Relaxed structures from a DFT study of these cases:
- solid Ca(C9H19N4)2 (C9H19N4 has SMILES CC(=CC(C)=NN(C)C)[N-]N(C)C); molecular crystal, 4 formula units per primitive cell
- gaseous Ca(C9H19N4)2 (C9H19N4 has SMILES CC(=CC(C)=NN(C)C)[N-]N(C)C); 4 formula units per primitive cell

They can include metastable forms, forms that only their symmetry keeps from distorting, and reference structures, such as a clean host or a free molecule. Many lattices were held, and may come from another functional.

The crystal (Ca(C9H19N4)2), relaxed in rev-vdW-DF2 with the lattice free:
{"group": "P2_1/c", "cell": {"a": 17.536, "b": 8.445, "c": 15.623, "beta": 97.82}, "sites": [["C", "4e", 0.0112, 0.2381, 0.9758], ["C", "4e", 0.0643, 0.6291, 0.769], ["C", "4e", 0.0716, 0.0753, 0.3829], ["C", "4e", 0.0755, 0.1474, 0.4654], ["C", "4e", 0.1028, 0.5673, 0.855], ["C", "4e", 0.1234, 0.5794, 0.3992], ["C", "4e", 0.1342, 0.0771, 0.6828], ["C", "4e", 0.1657, 0.172, 0.1266], ["C", "4e", 0.2515, 0.6971, 0.6667], ["C", "4e", 0.2538, 0.6562, 0.3914], ["C", "4e", 0.2931, 0.1684, 0.3419], ["C", "4e", 0.3795, 0.0152, 0.6761], ["C", "4e", 0.3838, 0.6515, 0.6501], ["C", "4e", 0.398, 0.1987, 0.5489], ["C", "4e", 0.4029, 0.1548, 0.637], ["C", "4e", 0.4153, 0.5134, 0.2684], ["C", "4e", 0.4214, 0.0642, 0.3715], ["C", "4e", 0.452, 0.1719, 0.0278], ["Ca", "4e", 0.2429, 0.5208, 0.0126], ["H", "4e", 0.0169, 0.7102, 0.7792], ["H", "4e", 0.0193, 0.7033, 0.5876], ["H", "4e", 0.0278, 0.1269, 0.3348], ["H", "4e", 0.0303, 0.7026, 0.9878], ["H", "4e", 0.0312, 0.1313, 0.0124], ["H", "4e", 0.0387, 0.5309, 0.7286], ["H", "4e", 0.0626, 0.6048, 0.3757], ["H", "4e", 0.0972, 0.528, 0.171], ["H", "4e", 0.105, 0.6956, 0.7352], ["H", "4e", 0.1226, 0.1337, 0.7433], ["H", "4e", 0.1307, 0.5795, 0.471], ["H", "4e", 0.1374, 0.0396, 0.877], ["H", "4e", 0.1505, 0.0846, 0.0749], ["H", "4e", 0.1575, 0.1176, 0.1889], ["H", "4e", 0.1958, 0.0396, 0.6915], ["H", "4e", 0.2119, 0.7227, 0.1941], ["H", "4e", 0.228, 0.2022, 0.1283], ["H", "4e", 0.2301, 0.676, 0.5968], ["H", "4e", 0.2507, 0.5822, 0.6997], ["H", "4e", 0.2509, 0.2485, 0.3655], ["H", "4e", 0.2654, 0.5387, 0.3655], ["H", "4e", 0.2674, 0.0472, 0.3347], ["H", "4e", 0.27, 0.6502, 0.4631], ["H", "4e", 0.2909, 0.743, 0.3643], ["H", "4e", 0.3034, 0.2089, 0.2774], ["H", "4e", 0.3714, 0.6324, 0.5791], ["H", "4e", 0.3751, 0.5752, 0.305], ["H", "4e", 0.381, 0.5364, 0.6827], ["H", "4e", 0.4008, 0.5608, 0.8683], ["H", "4e", 0.4235, 0.0931, 0.9772], ["H", "4e", 0.4325, 0.0997, 0.3065], ["H", "4e", 0.4335, 0.0989, 0.8004], ["H", "4e", 0.4407, 0.2306, 0.6808], ["H", "4e", 0.4426, 0.6988, 0.6649], ["H", "4e", 0.4664, 0.5903, 0.2705], ["H", "4e", 0.4733, 0.1038, 0.086], ["H", "4e", 0.476, 0.0689, 0.4153], ["H", "4e", 0.4973, 0.7222, 0.4974], ["N", "4e", 0.1157, 0.1897, 0.6124], ["N", "4e", 0.1286, 0.113, 0.5322], ["N", "4e", 0.1596, 0.6491, 0.9011], ["N", "4e", 0.1733, 0.6965, 0.3659], ["N", "4e", 0.3291, 0.7393, 0.1813], ["N", "4e", 0.3308, 0.591, 0.1353], ["N", "4e", 0.3506, 0.1289, 0.4858], ["N", "4e", 0.3652, 0.1731, 0.4003]]}

A free molecule (18 C, 1 Ca, 38 H and 8 N atoms), relaxed in rev-vdW-DF2:
65
pbc="F F F"
H 1.202 3.513 -2.402
H -3.335 -3.141 0.441
H 4.158 2.795 -1.549
H 3.886 1.354 -2.529
H 3.161 2.932 -3.011
H -2.121 3.765 -1.503
H -0.705 4.474 -2.366
H -1.047 4.89 -0.674
H -1.899 -3.868 3.152
H -3.457 -3.257 2.556
H -2.417 -2.253 3.632
H -3.426 -2.109 -2.67
H -3.729 -3.51 -1.604
H -2.353 -3.5 -2.756
H 4.25 2.085 0.591
H 5.151 0.581 0.933
H 3.583 0.903 1.759
H 2.719 -1.278 0.885
H 4.307 -1.53 0.114
H 2.836 -1.568 -0.893
H -2.156 0.646 1.699
H -2.84 0.659 0.032
H -3.641 1.573 1.338
H -2.602 3.603 2.193
H -1.07 4.176 1.474
H -1.066 2.724 2.524
H 0.327 -3.795 2.993
H 1.229 -2.889 4.239
H 1.717 -2.776 2.51
H 1.47 -0.28 2.65
H 1.009 -0.482 4.36
H -0.106 0.363 3.253
H 1.231 -0.808 -2.62
H 0.741 -1.544 -4.177
H 0.94 -2.583 -2.735
H -2.372 -0.038 -2.993
H -1.198 -0.084 -4.337
H -0.752 0.709 -2.791
C 1.041 2.777 -1.613
C -2.405 -2.581 0.347
C 2.161 1.949 -1.373
C -0.216 2.903 -0.972
C -1.75 -2.368 1.581
C -2.051 -2.294 -0.995
N 3.476 0.345 -0.309
N -1.91 2.467 0.571
N -0.071 -1.729 3.069
N -0.822 -1.448 -2.79
N 2.167 0.924 -0.511
N -0.664 2.061 -0.036
N -0.605 -1.688 1.724
N -1 -1.552 -1.35
C 3.408 2.275 -2.167
C -1.07 4.072 -1.412
C -2.426 -2.968 2.796
C -2.947 -2.891 -2.06
C 4.146 1.013 0.805
C 3.318 -1.073 -0.037
C -2.665 1.274 0.928
C -1.644 3.282 1.753
C 0.851 -2.854 3.205
C 0.607 -0.472 3.336
C 0.597 -1.6 -3.087
C -1.307 -0.144 -3.243
Ca 0.152 -0.13 0.117

A free molecule (18 C, 1 Ca, 38 H and 8 N atoms), relaxed in rev-vdW-DF2:
65
pbc="F F F"
H -2.016 3.641 -1.875
H -0.469 -3.179 3.242
H -0.024 3.092 -4.275
H -1 1.638 -4.477
H -1.765 3.177 -3.934
H -2.586 3.66 1.535
H -2.828 4.448 -0.069
H -1.444 4.874 0.958
H 2.646 -3.58 2.832
H 1.479 -3.124 4.091
H 2.733 -1.961 3.523
H -2.86 -4.073 1.41
H -3.562 -2.516 1.848
H -2.582 -3.442 3.046
H 1.989 2.397 -3.582
H 2.676 0.936 -4.344
H 2.846 1.194 -2.571
H 1.746 -1.033 -2.182
H 1.638 -1.217 -3.952
H 0.149 -1.316 -2.975
H 0.469 0.604 2.703
H -1.33 0.509 2.627
H -0.531 1.39 3.957
H 1.542 2.779 2.191
H 0.554 3.523 3.499
H 0.505 4.198 1.846
H 3.266 -3.375 0.69
H 4.64 -2.297 0.318
H 3.193 -2.318 -0.753
H 2.948 0.16 -0.401
H 4.402 0.093 0.628
H 2.888 0.751 1.304
H -1.812 -2.729 -2.043
H -3.585 -2.959 -1.831
H -2.437 -3.839 -0.783
H -2.962 0.289 -0.265
H -3.905 -0.565 -1.515
H -2.16 -0.29 -1.773
C -1.34 2.902 -1.444
C -0.283 -2.601 2.337
C -0.635 2.15 -2.411
C -1.284 2.944 -0.03
C 1.071 -2.231 2.171
C -1.43 -2.439 1.524
N 0.9 0.622 -3.272
N -0.568 2.404 2.125
N 2.966 -1.341 1.145
N -2.699 -1.797 -0.327
N 0.197 1.141 -2.119
N -0.582 2.085 0.716
N 1.524 -1.461 1.172
N -1.457 -1.705 0.406
C -0.877 2.536 -3.854
C -2.089 4.041 0.632
C 2.032 -2.751 3.219
C -2.679 -3.154 1.991
C 2.17 1.323 -3.446
C 1.117 -0.801 -3.077
C -0.481 1.162 2.882
C 0.57 3.269 2.428
C 3.543 -2.386 0.302
C 3.308 -0.022 0.642
C -2.625 -2.887 -1.297
C -2.933 -0.527 -1.003
Ca 0.108 -0.02 -0.059
